Relaxed structures from a DFT study of these cases:
- a 2-atom In cluster on monolayer MoS2
- a single In adatom on monolayer MoS2
- a 3-atom In cluster on monolayer MoS2
- a 4-atom In cluster on monolayer MoS2
- a 5-atom In cluster on monolayer MoS2
- a 6-atom In cluster on monolayer MoS2

They can include metastable forms and reference structures, such as a clean host or a free molecule. Learned potentials proposed many of the starting structures, and made any amorphous part.

A slab (In3Mo16S32, net moment 3 μB), relaxed in r2SCAN+rVV10:
51
Lattice="12.6896 0 0 6.3448 10.9895 0 0 0 21.6" pbc="T T F"
S 1.595 0.919 2
S 4.75 0.92 2
S 7.917 0.923 1.984
S 11.116 0.925 1.984
S 3.172 3.662 2.013
S 6.337 3.67 2.001
S 9.518 3.676 1.989
S 12.697 3.67 2.001
S 4.761 6.4 2
S 7.931 6.411 2.012
S 11.104 6.412 2.012
S 14.273 6.4 1.999
S 15.863 9.142 1.983
S 6.357 9.15 1.988
S 9.517 9.156 2.012
S 12.677 9.152 1.99
Mo 9.517 0 3.51
Mo 7.934 2.761 3.545
Mo 11.102 2.763 3.548
Mo 4.773 8.236 3.546
Mo 14.263 8.235 3.543
Mo 6.356 10.98 3.544
Mo 12.677 10.982 3.547
Mo 3.173 0.001 3.563
Mo 4.763 2.744 3.564
Mo 14.271 2.745 3.563
Mo 6.344 5.495 3.566
Mo 9.518 5.492 3.565
Mo 12.691 5.495 3.566
Mo 15.862 5.501 3.562
Mo 7.928 8.244 3.566
Mo 11.106 8.244 3.567
S 1.58 0.91 5.119
S 4.763 0.911 5.121
S 7.946 0.907 5.085
S 11.088 0.906 5.085
S 3.172 3.664 5.116
S 6.353 3.659 5.12
S 9.516 3.654 5.122
S 12.684 3.661 5.121
S 4.759 6.418 5.121
S 7.931 6.41 5.123
S 11.103 6.41 5.123
S 14.276 6.42 5.12
S 6.335 9.164 5.122
S 9.517 9.16 5.123
S 12.7 9.163 5.121
S 15.862 9.175 5.085
In 11.217 0.722 7.828
In 7.999 1.013 7.839
In 15.673 9.082 7.826

A slab (In3Mo16S32, net moment 3 μB), relaxed in r2SCAN+rVV10:
51
Lattice="12.6896 0 0 6.3448 10.9895 0 0 0 21.6" pbc="T T F"
S 1.59 0.918 1.999
S 4.761 0.917 2.001
S 7.929 0.916 2.004
S 11.105 0.914 1.998
S 3.175 3.665 2.001
S 6.349 3.666 2.001
S 9.512 3.653 1.99
S 12.693 3.661 1.995
S 4.758 6.409 2.004
S 7.92 6.411 1.989
S 11.107 6.413 2
S 14.278 6.412 2.002
S 6.344 9.161 1.998
S 9.518 9.162 1.995
S 12.692 9.159 2.002
S 15.86 9.156 2.008
Mo 11.108 2.748 3.544
Mo 9.496 5.482 3.534
Mo 7.934 8.245 3.544
Mo 0.002 0.002 3.554
Mo 3.173 0.002 3.555
Mo 6.343 0 3.558
Mo 9.518 0.002 3.559
Mo 1.589 2.747 3.555
Mo 4.76 2.748 3.554
Mo 7.928 2.748 3.56
Mo 3.172 5.493 3.558
Mo 6.344 5.492 3.56
Mo 12.703 5.486 3.553
Mo 4.76 8.242 3.559
Mo 14.271 8.24 3.565
Mo 11.102 8.258 3.554
S 1.588 0.917 5.109
S 4.756 0.92 5.112
S 7.931 0.915 5.114
S 11.108 0.918 5.11
S 3.175 3.658 5.112
S 6.345 3.664 5.12
S 9.514 3.666 5.108
S 12.692 3.659 5.112
S 4.758 6.411 5.114
S 7.933 6.407 5.108
S 11.104 6.411 5.109
S 14.271 6.406 5.12
S 6.348 9.161 5.11
S 9.514 9.162 5.112
S 12.684 9.157 5.121
S 15.864 9.159 5.115
In 8.953 5.163 7.64
In 12.091 6.912 7.701
In 10.49 6 10.042

A slab (In3Mo16S32, net moment 3 μB), relaxed in r2SCAN+rVV10:
51
Lattice="12.6896 0 0 6.3448 10.9895 0 0 0 21.6" pbc="T T F"
S 1.569 0.912 1.99
S 4.766 0.916 2.003
S 7.929 0.916 2.003
S 11.107 0.915 2.006
S 3.173 3.671 1.993
S 6.347 3.666 1.996
S 9.52 3.663 2.005
S 12.69 3.667 2
S 4.759 6.41 1.999
S 7.93 6.412 2.003
S 11.107 6.408 1.998
S 14.279 6.412 2
S 9.511 9.148 1.989
S 6.347 9.162 2.002
S 12.694 9.162 1.999
S 15.861 9.159 1.998
Mo 1.593 2.749 3.539
Mo 4.756 2.764 3.548
Mo 11.108 8.239 3.545
Mo 9.494 10.979 3.536
Mo 7.929 2.746 3.558
Mo 11.106 2.748 3.559
Mo 6.342 5.496 3.555
Mo 9.519 5.496 3.557
Mo 12.691 5.497 3.557
Mo 15.863 5.498 3.556
Mo 7.927 8.244 3.561
Mo 14.277 8.242 3.555
Mo 17.446 8.242 3.55
Mo 6.342 10.984 3.568
Mo 12.703 10.982 3.563
Mo 15.861 10.987 3.556
S 1.589 0.906 5.117
S 4.754 0.917 5.1
S 7.937 0.917 5.12
S 11.096 0.918 5.117
S 3.173 3.665 5.115
S 6.341 3.662 5.114
S 9.518 3.665 5.113
S 12.697 3.663 5.109
S 4.759 6.416 5.112
S 7.93 6.407 5.113
S 11.104 6.411 5.113
S 14.278 6.414 5.111
S 12.691 9.148 5.112
S 6.344 9.153 5.124
S 9.512 9.162 5.112
S 15.865 9.157 5.113
In 8.614 10.574 7.614
In 4.865 1.829 7.731
In 3.418 0.739 10.082

A slab (In3Mo16S32, net moment 3 μB), relaxed in r2SCAN+rVV10:
51
Lattice="12.6896 0 0 6.3448 10.9895 0 0 0 21.6" pbc="T T F"
S 1.575 0.918 1.985
S 4.761 0.915 1.997
S 7.933 0.917 2.003
S 11.098 0.915 2.004
S 3.17 3.67 1.991
S 6.348 3.664 1.995
S 9.517 3.662 2.005
S 12.693 3.663 1.999
S 4.759 6.414 2
S 7.929 6.41 2.002
S 11.105 6.409 1.997
S 14.277 6.412 2
S 9.512 9.149 1.986
S 6.346 9.158 1.997
S 12.694 9.158 1.997
S 15.864 9.16 2.002
Mo 1.596 2.749 3.544
Mo 4.755 2.763 3.546
Mo 11.108 8.242 3.546
Mo 9.495 10.979 3.536
Mo 7.93 2.747 3.562
Mo 11.106 2.747 3.559
Mo 3.174 5.497 3.555
Mo 6.342 5.495 3.556
Mo 9.518 5.497 3.558
Mo 12.69 5.495 3.554
Mo 4.761 8.245 3.556
Mo 7.928 8.244 3.558
Mo 14.278 8.243 3.556
Mo 6.343 10.985 3.556
Mo 12.701 10.984 3.557
Mo 15.861 10.988 3.562
S 1.584 0.902 5.117
S 4.756 0.916 5.101
S 7.928 0.915 5.122
S 11.104 0.916 5.116
S 3.177 3.667 5.119
S 6.336 3.66 5.116
S 9.521 3.666 5.115
S 12.697 3.663 5.109
S 4.758 6.414 5.115
S 7.929 6.409 5.114
S 11.106 6.412 5.111
S 14.276 6.411 5.11
S 6.35 9.162 5.124
S 9.51 9.163 5.114
S 12.692 9.153 5.113
S 15.863 9.155 5.117
In 8.624 10.572 7.622
In 4.91 1.883 7.722
In 3.439 0.794 10.06

A slab (In3Mo16S32, net moment 1 μB), relaxed in PBEsol:
51
Lattice="12.5632 0 0 6.2816 10.8801 0 0 0 21.3849" pbc="T T F"
S 14.132 6.345 1.935
S 4.724 6.351 1.943
S 15.715 9.076 1.941
S 1.572 0.899 1.952
S 4.708 0.905 1.971
S 7.847 0.905 1.969
S 10.995 0.909 1.97
S 3.147 3.616 1.959
S 6.277 3.623 1.969
S 9.42 3.626 1.967
S 12.563 3.617 1.956
S 7.855 6.347 1.97
S 10.984 6.351 1.953
S 6.285 9.069 1.965
S 9.416 9.072 1.953
S 12.556 9.077 1.958
Mo 0.006 0.003 3.526
Mo 6.277 0.005 3.531
Mo 1.566 2.704 3.514
Mo 4.713 2.714 3.532
Mo 7.85 2.719 3.526
Mo 10.99 2.721 3.528
Mo 6.276 5.441 3.524
Mo 9.423 5.438 3.528
Mo 12.561 5.442 3.493
Mo 3.151 5.451 3.492
Mo 7.857 8.164 3.526
Mo 10.977 8.161 3.513
Mo 14.149 8.164 3.49
Mo 17.267 8.157 3.514
Mo 9.418 10.878 3.526
Mo 15.703 10.874 3.523
S 1.569 0.914 5.095
S 4.708 0.905 5.095
S 7.855 0.907 5.085
S 10.992 0.903 5.084
S 3.139 3.65 5.079
S 6.283 3.629 5.086
S 9.417 3.624 5.088
S 12.567 3.636 5.087
S 4.699 6.346 5.08
S 7.849 6.348 5.085
S 11.002 6.347 5.09
S 14.14 6.351 5.054
S 6.275 9.063 5.082
S 9.428 9.062 5.093
S 12.584 9.053 5.077
S 15.696 9.056 5.079
In 14.195 3.227 7.468
In 11.482 7.984 7.473
In 14.038 6.292 7.722

A slab (In3Mo16S32, net moment 1 μB), relaxed in rev-vdW-DF2:
51
Lattice="12.6803 0 0 6.3402 10.9815 0 0 0 21.5842" pbc="T T F"
S 1.584 0.906 1.973
S 4.752 0.914 1.991
S 7.923 0.915 1.992
S 11.097 0.917 1.995
S 3.176 3.651 1.98
S 6.339 3.658 1.992
S 9.508 3.66 1.992
S 12.678 3.653 1.98
S 4.768 6.411 1.97
S 7.928 6.406 1.995
S 11.086 6.408 1.976
S 14.264 6.404 1.962
S 6.341 9.152 1.991
S 9.503 9.155 1.975
S 12.675 9.16 1.979
S 15.862 9.161 1.967
Mo 1.581 2.729 3.545
Mo 3.182 5.5 3.527
Mo 12.675 5.493 3.529
Mo 11.08 8.235 3.544
Mo 14.281 8.242 3.525
Mo 17.427 8.232 3.55
Mo 0.006 0.003 3.559
Mo 6.336 0.006 3.56
Mo 4.758 2.739 3.561
Mo 7.924 2.745 3.561
Mo 11.093 2.746 3.561
Mo 6.335 5.492 3.558
Mo 9.512 5.489 3.562
Mo 7.93 8.24 3.559
Mo 9.505 10.979 3.555
Mo 15.849 10.975 3.558
S 1.586 0.92 5.134
S 4.752 0.912 5.133
S 7.926 0.914 5.128
S 11.095 0.912 5.128
S 3.169 3.68 5.116
S 6.34 3.661 5.129
S 9.507 3.659 5.133
S 12.685 3.669 5.128
S 4.744 6.404 5.126
S 7.923 6.408 5.128
S 11.104 6.408 5.132
S 14.27 6.409 5.095
S 6.335 9.148 5.127
S 9.516 9.149 5.132
S 12.698 9.14 5.114
S 15.842 9.142 5.126
In 14.347 3.263 7.621
In 11.628 8.09 7.626
In 14.317 6.435 7.822

A slab (In3Mo16S32, net moment 3 μB), relaxed in PBEsol:
51
Lattice="12.5632 0 0 6.2816 10.8801 0 0 0 21.3849" pbc="T T F"
S 3.142 3.637 1.946
S 1.565 0.901 1.957
S 4.717 0.902 1.951
S 7.854 0.907 1.964
S 10.993 0.904 1.961
S 6.282 3.63 1.96
S 9.419 3.626 1.964
S 12.559 3.628 1.951
S 4.712 6.348 1.967
S 7.846 6.349 1.968
S 10.99 6.348 1.958
S 14.139 6.347 1.96
S 6.283 9.064 1.959
S 9.419 9.064 1.96
S 12.563 9.068 1.961
S 15.708 9.066 1.96
Mo 3.143 0.002 3.512
Mo 6.286 0.002 3.521
Mo 1.576 2.726 3.497
Mo 4.704 2.72 3.507
Mo 7.847 2.718 3.523
Mo 10.994 2.719 3.518
Mo 3.142 5.441 3.524
Mo 6.277 5.438 3.526
Mo 9.423 5.441 3.521
Mo 12.564 5.442 3.514
Mo 7.847 8.168 3.526
Mo 10.992 8.157 3.518
Mo 14.137 8.16 3.517
Mo 17.275 8.165 3.521
Mo 6.277 10.869 3.521
Mo 15.707 10.876 3.521
S 1.572 0.909 5.088
S 4.71 0.908 5.077
S 7.858 0.905 5.084
S 10.995 0.907 5.081
S 3.143 3.616 5.086
S 6.265 3.616 5.089
S 9.423 3.627 5.079
S 12.57 3.628 5.067
S 7.852 6.345 5.083
S 10.996 6.343 5.079
S 14.129 6.349 5.077
S 4.71 6.352 5.085
S 6.291 9.076 5.1
S 9.42 9.074 5.086
S 12.566 9.062 5.077
S 15.702 9.066 5.084
In 7.997 10.416 7.529
In 4.208 2.379 7.56
In 3.524 0.409 9.693

A slab (In3Mo16S32, net moment 3 μB), relaxed in rev-vdW-DF2:
51
Lattice="12.6803 0 0 6.3402 10.9815 0 0 0 21.5842" pbc="T T F"
S 1.573 0.915 1.972
S 4.761 0.914 1.979
S 7.926 0.915 1.987
S 11.094 0.914 1.991
S 3.169 3.666 1.976
S 6.343 3.662 1.978
S 9.512 3.66 1.99
S 12.682 3.661 1.986
S 4.754 6.407 1.986
S 7.924 6.407 1.987
S 11.097 6.403 1.984
S 14.267 6.406 1.987
S 9.507 9.144 1.971
S 6.342 9.154 1.983
S 12.683 9.152 1.984
S 15.85 9.153 1.986
Mo 1.593 2.744 3.543
Mo 4.753 2.756 3.542
Mo 11.097 8.235 3.545
Mo 9.494 10.976 3.533
Mo 7.922 2.743 3.557
Mo 11.098 2.745 3.558
Mo 3.171 5.492 3.555
Mo 6.338 5.491 3.551
Mo 9.511 5.493 3.556
Mo 12.682 5.492 3.555
Mo 7.923 8.241 3.554
Mo 14.268 8.236 3.554
Mo 17.436 8.24 3.55
Mo 6.34 10.977 3.558
Mo 12.689 10.979 3.556
Mo 15.849 10.979 3.557
S 1.587 0.908 5.122
S 4.75 0.913 5.116
S 7.923 0.915 5.133
S 11.094 0.914 5.127
S 3.176 3.659 5.129
S 6.333 3.656 5.123
S 9.511 3.662 5.125
S 12.688 3.659 5.122
S 4.756 6.41 5.123
S 7.923 6.406 5.123
S 11.097 6.408 5.123
S 14.265 6.407 5.122
S 12.681 9.147 5.123
S 15.852 9.149 5.126
S 6.345 9.152 5.134
S 9.507 9.157 5.116
In 4.986 2.157 7.73
In 8.512 10.508 7.706
In 3.43 0.966 10.094

A slab (In4Mo16S32), relaxed in r2SCAN+rVV10:
52
Lattice="12.6896 0 0 6.3448 10.9895 0 0 0 21.6" pbc="T T F"
S 1.599 0.92 1.981
S 4.756 0.919 1.997
S 7.929 0.909 2
S 11.107 0.912 1.986
S 3.175 3.67 2.006
S 6.335 3.668 1.997
S 9.515 3.667 2.005
S 12.701 3.67 1.993
S 4.761 6.414 2.012
S 7.931 6.412 2.007
S 11.101 6.408 2
S 14.279 6.415 2.013
S 6.348 9.141 1.985
S 12.687 9.148 1.981
S 15.859 9.149 2.008
S 9.514 9.156 2
Mo 11.127 2.748 3.54
Mo 14.272 2.745 3.549
Mo 7.904 2.752 3.546
Mo 11.107 8.241 3.549
Mo 6.363 10.973 3.524
Mo 12.68 10.962 3.541
Mo 3.169 0.001 3.551
Mo 4.761 2.753 3.561
Mo 3.174 5.497 3.565
Mo 6.348 5.489 3.565
Mo 9.517 5.507 3.561
Mo 12.686 5.497 3.561
Mo 7.927 8.245 3.561
Mo 14.26 8.257 3.565
Mo 17.451 8.254 3.554
Mo 15.868 10.974 3.55
S 1.575 0.907 5.106
S 4.76 0.907 5.106
S 7.931 0.905 5.112
S 11.117 0.914 5.098
S 9.52 3.65 5.087
S 3.17 3.659 5.115
S 6.343 3.661 5.127
S 12.692 3.662 5.116
S 4.762 6.419 5.114
S 7.93 6.416 5.119
S 11.105 6.418 5.117
S 14.273 6.417 5.116
S 6.346 9.18 5.12
S 9.519 9.16 5.112
S 12.689 9.165 5.122
S 15.853 9.176 5.156
In 9.443 2.408 7.59
In 14.348 10.483 7.583
In 12.073 0.418 7.662
In 9.85 0.836 9.844

A slab (In4Mo16S32), relaxed in r2SCAN+rVV10:
52
Lattice="12.6896 0 0 6.3448 10.9895 0 0 0 21.6" pbc="T T F"
S 1.593 0.91 2.001
S 4.753 0.916 2.004
S 7.923 0.905 1.989
S 11.105 0.904 1.998
S 3.175 3.667 2.001
S 6.331 3.673 1.986
S 9.504 3.672 1.981
S 12.704 3.664 1.99
S 4.764 6.412 2.016
S 7.923 6.413 2.003
S 11.104 6.417 1.992
S 14.291 6.417 1.983
S 6.35 9.155 2.011
S 9.516 9.156 2.014
S 12.687 9.156 2.005
S 15.865 9.156 2.003
Mo 7.909 2.747 3.531
Mo 11.097 2.758 3.514
Mo 9.505 5.497 3.549
Mo 12.712 5.506 3.538
Mo 3.171 0 3.567
Mo 6.341 0 3.557
Mo 1.595 2.738 3.556
Mo 4.759 2.751 3.553
Mo 6.354 5.485 3.569
Mo 15.853 5.495 3.56
Mo 7.929 8.237 3.565
Mo 11.106 8.24 3.562
Mo 14.277 8.237 3.554
Mo 17.448 8.25 3.567
Mo 6.361 10.988 3.561
Mo 15.849 10.987 3.554
S 1.588 0.919 5.123
S 4.76 0.917 5.115
S 7.924 0.926 5.107
S 11.101 0.937 5.087
S 3.171 3.659 5.119
S 6.356 3.654 5.118
S 9.506 3.666 5.096
S 12.686 3.672 5.108
S 4.758 6.409 5.118
S 7.942 6.399 5.132
S 11.117 6.398 5.117
S 14.27 6.406 5.114
S 6.35 9.16 5.121
S 9.522 9.154 5.119
S 12.69 9.159 5.114
S 15.855 9.159 5.117
In 11.113 2.046 7.624
In 8.54 4.079 7.659
In 12.794 4.818 7.674
In 10.762 3.655 9.848

A slab (In4Mo16S32), relaxed in r2SCAN+rVV10:
52
Lattice="12.6896 0 0 6.3448 10.9895 0 0 0 21.6" pbc="T T F"
S 1.574 0.927 1.968
S 4.774 0.924 1.986
S 7.935 0.918 2.007
S 11.091 0.923 1.997
S 3.176 3.68 1.991
S 6.349 3.666 2.007
S 9.514 3.662 2.008
S 12.682 3.669 1.999
S 4.758 6.414 2.016
S 7.931 6.396 1.997
S 11.104 6.402 1.999
S 14.278 6.412 2.014
S 9.521 9.142 1.967
S 6.335 9.152 2.003
S 12.706 9.152 1.991
S 15.865 9.156 2.016
Mo 12.685 0.015 3.538
Mo 1.596 2.757 3.538
Mo 7.942 8.23 3.538
Mo 11.117 8.246 3.538
Mo 9.507 10.983 3.498
Mo 9.518 0.001 3.567
Mo 7.93 2.747 3.566
Mo 11.101 2.746 3.562
Mo 4.747 2.76 3.55
Mo 3.173 5.494 3.57
Mo 6.346 5.495 3.567
Mo 9.515 5.494 3.562
Mo 12.689 5.494 3.563
Mo 14.275 8.243 3.57
Mo 17.443 8.239 3.575
Mo 12.695 10.973 3.55
S 1.606 0.9 5.096
S 4.723 0.896 5.098
S 7.921 0.912 5.119
S 11.113 0.916 5.117
S 3.167 3.652 5.122
S 6.336 3.656 5.119
S 9.518 3.664 5.124
S 12.7 3.655 5.112
S 4.76 6.407 5.13
S 7.936 6.419 5.117
S 11.102 6.424 5.112
S 14.273 6.409 5.125
S 6.367 9.171 5.101
S 9.513 9.183 5.096
S 12.677 9.159 5.122
S 15.859 9.161 5.13
In 4.737 0.911 7.831
In 1.793 1.617 7.79
In 10.245 8.99 7.79
In 7.343 9.721 7.781

A slab (In4Mo16S32), relaxed in r2SCAN+rVV10:
52
Lattice="12.6896 0 0 6.3448 10.9895 0 0 0 21.6" pbc="T T F"
S 1.596 0.91 2.004
S 4.757 0.914 2.016
S 7.915 0.911 1.993
S 11.1 0.897 1.966
S 3.184 3.67 1.998
S 6.34 3.665 2.007
S 9.499 3.672 1.986
S 12.705 3.676 1.97
S 4.762 6.409 2.008
S 7.925 6.411 2.004
S 11.1 6.427 1.99
S 14.283 6.416 1.999
S 6.342 9.144 1.995
S 15.86 9.15 1.998
S 9.519 9.163 2.013
S 12.689 9.161 2.013
Mo 9.505 0.005 3.538
Mo 11.113 2.739 3.496
Mo 14.281 2.762 3.542
Mo 9.528 5.509 3.549
Mo 12.679 5.506 3.539
Mo 19.022 10.977 3.538
Mo 6.346 0.001 3.571
Mo 4.758 2.748 3.569
Mo 7.925 2.732 3.553
Mo 3.174 5.493 3.562
Mo 6.346 5.494 3.566
Mo 4.76 8.241 3.562
Mo 7.931 8.242 3.563
Mo 11.103 8.242 3.567
Mo 14.277 8.242 3.564
Mo 9.524 10.985 3.575
S 1.565 0.925 5.101
S 4.761 0.918 5.132
S 7.944 0.917 5.123
S 11.108 0.942 5.096
S 9.554 3.644 5.096
S 12.667 3.647 5.096
S 3.164 3.664 5.119
S 6.354 3.66 5.121
S 4.758 6.412 5.125
S 7.939 6.406 5.118
S 11.106 6.401 5.122
S 14.266 6.403 5.114
S 6.342 9.164 5.115
S 9.515 9.152 5.129
S 12.692 9.155 5.126
S 15.864 9.171 5.113
In 10.303 0.776 7.786
In 13.229 1.412 7.764
In 9.558 3.706 7.825
In 12.517 4.316 7.796

A slab (In4Mo16S32), relaxed in r2SCAN+rVV10:
52
Lattice="12.6896 0 0 6.3448 10.9895 0 0 0 21.6" pbc="T T F"
S 1.598 0.921 1.977
S 4.755 0.918 1.996
S 7.931 0.908 1.999
S 11.105 0.91 1.981
S 3.175 3.669 2.005
S 6.333 3.671 1.994
S 9.514 3.662 2.008
S 12.701 3.674 1.991
S 4.758 6.412 2.01
S 7.931 6.411 2.007
S 11.099 6.409 2.003
S 14.276 6.416 2.012
S 6.349 9.139 1.979
S 12.687 9.147 1.979
S 15.859 9.146 2.003
S 9.515 9.157 2.001
Mo 11.131 2.745 3.539
Mo 14.272 2.747 3.549
Mo 7.901 2.751 3.547
Mo 6.363 10.973 3.521
Mo 12.681 10.962 3.541
Mo 15.87 10.973 3.548
Mo 3.168 0.003 3.552
Mo 4.764 2.751 3.56
Mo 6.347 5.493 3.565
Mo 9.515 5.504 3.563
Mo 12.687 5.498 3.564
Mo 15.862 5.499 3.564
Mo 7.926 8.245 3.562
Mo 11.11 8.243 3.552
Mo 4.765 8.254 3.552
Mo 14.261 8.258 3.563
S 1.572 0.907 5.108
S 4.761 0.906 5.108
S 7.937 0.905 5.117
S 11.116 0.91 5.098
S 9.517 3.641 5.087
S 3.17 3.658 5.114
S 6.342 3.665 5.128
S 12.692 3.663 5.12
S 4.762 6.421 5.113
S 7.928 6.416 5.122
S 11.103 6.417 5.12
S 14.273 6.42 5.119
S 6.344 9.182 5.125
S 9.517 9.162 5.114
S 12.692 9.167 5.126
S 15.855 9.176 5.157
In 9.475 2.388 7.592
In 14.318 10.498 7.578
In 12.086 0.334 7.657
In 9.839 0.78 9.83

A slab (In4Mo16S32), relaxed in r2SCAN+rVV10:
52
Lattice="12.6896 0 0 6.3448 10.9895 0 0 0 21.6" pbc="T T F"
S 1.594 0.908 1.992
S 4.758 0.917 2.001
S 7.924 0.908 1.992
S 11.103 0.905 1.993
S 3.18 3.671 1.994
S 6.339 3.671 1.995
S 9.502 3.67 1.986
S 12.705 3.671 1.987
S 4.759 6.409 2.018
S 7.922 6.413 1.998
S 11.104 6.414 1.994
S 14.284 6.413 1.998
S 6.345 9.153 2.004
S 9.516 9.154 2.004
S 12.69 9.153 2.003
S 15.862 9.154 2.004
Mo 1.601 2.742 3.544
Mo 7.916 2.743 3.545
Mo 11.103 2.761 3.51
Mo 4.759 2.753 3.553
Mo 6.352 5.49 3.57
Mo 9.503 5.5 3.552
Mo 12.704 5.501 3.553
Mo 15.854 5.491 3.569
Mo 7.929 8.239 3.56
Mo 11.103 8.24 3.557
Mo 14.278 8.239 3.559
Mo 17.448 8.246 3.566
Mo 6.359 10.987 3.553
Mo 9.517 10.988 3.558
Mo 12.689 10.988 3.557
Mo 15.848 10.987 3.554
S 1.59 0.919 5.114
S 4.759 0.916 5.112
S 7.926 0.919 5.114
S 11.104 0.938 5.077
S 3.166 3.656 5.123
S 6.351 3.656 5.123
S 9.513 3.668 5.106
S 12.695 3.668 5.108
S 4.758 6.409 5.124
S 7.937 6.405 5.128
S 11.103 6.408 5.113
S 14.271 6.405 5.128
S 6.348 9.16 5.119
S 9.52 9.157 5.116
S 12.687 9.158 5.115
S 15.858 9.16 5.119
In 11.115 1.974 7.635
In 8.822 4.226 7.727
In 13.379 4.25 7.713
In 11.103 3.603 9.871

A slab (In4Mo16S32), relaxed in PBEsol:
52
Lattice="12.5632 0 0 6.2816 10.8801 0 0 0 21.3849" pbc="T T F"
S 1.556 0.918 1.925
S 4.73 0.917 1.94
S 9.425 9.048 1.925
S 7.859 0.911 1.967
S 10.98 0.913 1.961
S 3.143 3.645 1.952
S 6.289 3.631 1.967
S 9.421 3.626 1.971
S 12.555 3.632 1.962
S 7.851 6.333 1.961
S 10.993 6.337 1.962
S 14.136 6.348 1.978
S 4.71 6.351 1.981
S 6.27 9.06 1.966
S 12.58 9.059 1.952
S 15.707 9.064 1.981
Mo 9.423 0.001 3.534
Mo 12.56 0.014 3.504
Mo 1.58 2.726 3.501
Mo 4.701 2.731 3.51
Mo 7.851 2.719 3.531
Mo 10.992 2.718 3.528
Mo 3.141 5.438 3.537
Mo 6.282 5.44 3.534
Mo 9.42 5.441 3.529
Mo 12.562 5.439 3.53
Mo 7.863 8.151 3.504
Mo 11.003 8.165 3.501
Mo 14.132 8.161 3.537
Mo 17.27 8.157 3.543
Mo 9.415 10.875 3.454
Mo 12.568 10.866 3.51
S 1.599 0.886 5.063
S 4.673 0.885 5.059
S 7.838 0.903 5.086
S 11.005 0.906 5.085
S 3.137 3.608 5.089
S 6.271 3.616 5.086
S 9.424 3.627 5.093
S 12.577 3.616 5.081
S 4.712 6.341 5.099
S 14.13 6.345 5.094
S 7.857 6.358 5.085
S 10.991 6.364 5.081
S 6.306 9.081 5.071
S 9.418 9.102 5.063
S 12.545 9.073 5.089
S 15.7 9.07 5.099
In 4.865 1 7.747
In 1.933 1.721 7.69
In 10.32 8.976 7.689
In 7.43 9.721 7.668

A slab (In4Mo16S32), relaxed in rev-vdW-DF2:
52
Lattice="12.6803 0 0 6.3402 10.9815 0 0 0 21.5842" pbc="T T F"
S 1.573 0.925 1.953
S 4.77 0.924 1.969
S 7.932 0.918 1.99
S 11.084 0.921 1.983
S 3.172 3.678 1.975
S 6.346 3.665 1.99
S 9.508 3.66 1.993
S 12.673 3.666 1.985
S 4.755 6.407 2.001
S 7.925 6.394 1.983
S 11.096 6.397 1.985
S 14.267 6.407 2
S 6.332 9.146 1.989
S 9.513 9.136 1.953
S 12.696 9.144 1.975
S 15.851 9.15 2.001
Mo 12.677 0.015 3.538
Mo 1.595 2.753 3.536
Mo 4.745 2.758 3.544
Mo 7.937 8.226 3.538
Mo 11.106 8.241 3.536
Mo 9.502 10.976 3.497
Mo 12.686 10.967 3.544
Mo 9.511 0 3.565
Mo 7.924 2.745 3.562
Mo 11.094 2.744 3.56
Mo 3.171 5.489 3.567
Mo 6.341 5.491 3.565
Mo 9.508 5.49 3.56
Mo 12.679 5.49 3.561
Mo 14.264 8.237 3.568
Mo 17.429 8.232 3.57
S 1.608 0.898 5.108
S 4.722 0.896 5.104
S 7.914 0.912 5.128
S 11.105 0.915 5.128
S 3.167 3.646 5.131
S 6.331 3.653 5.128
S 9.511 3.661 5.135
S 12.691 3.652 5.123
S 4.756 6.403 5.139
S 7.93 6.415 5.128
S 11.094 6.419 5.123
S 14.262 6.404 5.136
S 6.357 9.162 5.109
S 9.507 9.18 5.109
S 12.667 9.156 5.131
S 15.848 9.153 5.139
In 1.87 1.723 7.81
In 10.415 9.009 7.803
In 7.44 9.74 7.804
In 4.879 1.016 7.858

A slab (In4Mo16S32), relaxed in PBEsol:
52
Lattice="12.5632 0 0 6.2816 10.8801 0 0 0 21.3849" pbc="T T F"
S 1.585 0.911 1.942
S 10.993 0.904 1.943
S 6.289 9.047 1.937
S 12.562 9.056 1.942
S 4.707 0.907 1.96
S 7.852 0.9 1.963
S 3.142 3.631 1.966
S 6.273 3.631 1.958
S 9.419 3.627 1.97
S 12.573 3.634 1.953
S 4.71 6.345 1.967
S 7.854 6.348 1.969
S 10.987 6.347 1.964
S 14.136 6.355 1.971
S 9.419 9.067 1.966
S 15.698 9.056 1.963
Mo 3.136 0.002 3.521
Mo 4.715 2.723 3.524
Mo 7.828 2.722 3.516
Mo 11.016 2.718 3.507
Mo 14.129 2.718 3.514
Mo 3.141 5.443 3.526
Mo 6.284 5.438 3.526
Mo 9.421 5.449 3.529
Mo 12.56 5.444 3.523
Mo 4.719 8.171 3.509
Mo 7.846 8.163 3.527
Mo 11.001 8.161 3.517
Mo 14.118 8.178 3.529
Mo 6.297 10.862 3.483
Mo 12.556 10.852 3.508
Mo 15.712 10.866 3.513
S 1.549 0.895 5.078
S 4.715 0.898 5.076
S 7.862 0.896 5.088
S 11.002 0.901 5.065
S 3.137 3.622 5.081
S 6.277 3.628 5.093
S 9.424 3.607 5.059
S 12.566 3.629 5.085
S 4.714 6.357 5.075
S 7.847 6.352 5.088
S 10.996 6.354 5.086
S 14.131 6.353 5.083
S 6.274 9.093 5.09
S 9.424 9.069 5.083
S 12.57 9.078 5.099
S 15.703 9.087 5.126
In 12.037 0.156 7.543
In 9.467 2.248 7.509
In 14.181 10.326 7.498
In 9.799 0.611 9.739
